Relaxed crystal structures

SrSCl (Immm), relaxed in r2SCAN+rVV10:
{"group": "Immm", "cell": {"a": 4.205, "b": 5.555, "c": 13.904}, "sites": [["Sr", "4i", 0, 0, 0.3619], ["S", "4g", 0, 0.3072, 0], ["Cl", "4j", 0.5, 0, 0.2143]]}

AuOCl (R-3), relaxed in r2SCAN+rVV10:
{"group": "R-3", "cell": {"a": 13.586, "c": 6.416}, "sites": [["Au", "18f", 0.0584, 0.4697, 0.1748], ["O", "18f", 0.0107, 0.5857, 0.1175], ["Cl", "18f", 0.0682, 0.182, 0.8049]]}

MoSCl (F-43m), relaxed in r2SCAN+rVV10:
{"group": "F-43m", "cell": {"a": 9.697}, "sites": [["Mo", "16e", 0.1009, 0.1009, 0.1009], ["S", "16e", 0.8653, 0.8653, 0.8653], ["Cl", "16e", 0.3692, 0.3692, 0.3692]]}

SrICl (Pnma), relaxed in r2SCAN+rVV10:
{"group": "Pnma", "cell": {"a": 8.225, "b": 4.714, "c": 9.457}, "sites": [["Sr", "4c", 0.2151, 0.25, 0.1207], ["I", "4c", -0.0254, 0.25, 0.6694], ["Cl", "4c", 0.356, 0.25, 0.4355]]}

BaBrCl (Pnma), relaxed in r2SCAN+rVV10:
{"group": "Pnma", "cell": {"a": 7.924, "b": 4.92, "c": 9.943}, "sites": [["Ba", "4c", 0.23, 0.25, 0.1057], ["Br", "4c", 0.1434, 0.25, 0.42], ["Cl", "4c", 0.5157, 0.25, 0.6612]]}

CaClF (P4/nmm), relaxed in r2SCAN+rVV10:
{"group": "P4/nmm", "origin": 2, "cell": {"a": 3.852, "c": 6.801}, "sites": [["Ca", "2c", 0.25, 0.25, 0.1947], ["Cl", "2c", 0.25, 0.25, 0.6453], ["F", "2a", 0.75, 0.25, 0]]}

BaClF (P4/nmm), relaxed in r2SCAN+rVV10:
{"group": "P4/nmm", "origin": 2, "cell": {"a": 4.375, "c": 7.189}, "sites": [["Ba", "2c", 0.25, 0.25, 0.2048], ["Cl", "2c", 0.25, 0.25, 0.6496], ["F", "2a", 0.75, 0.25, 0]]}

AcOCl (P4/nmm), relaxed in r2SCAN+rVV10:
{"group": "P4/nmm", "origin": 2, "cell": {"a": 4.239, "c": 7.09}, "sites": [["Ac", "2c", 0.25, 0.25, 0.1789], ["O", "2a", 0.75, 0.25, 0], ["Cl", "2c", 0.25, 0.25, 0.6319]]}
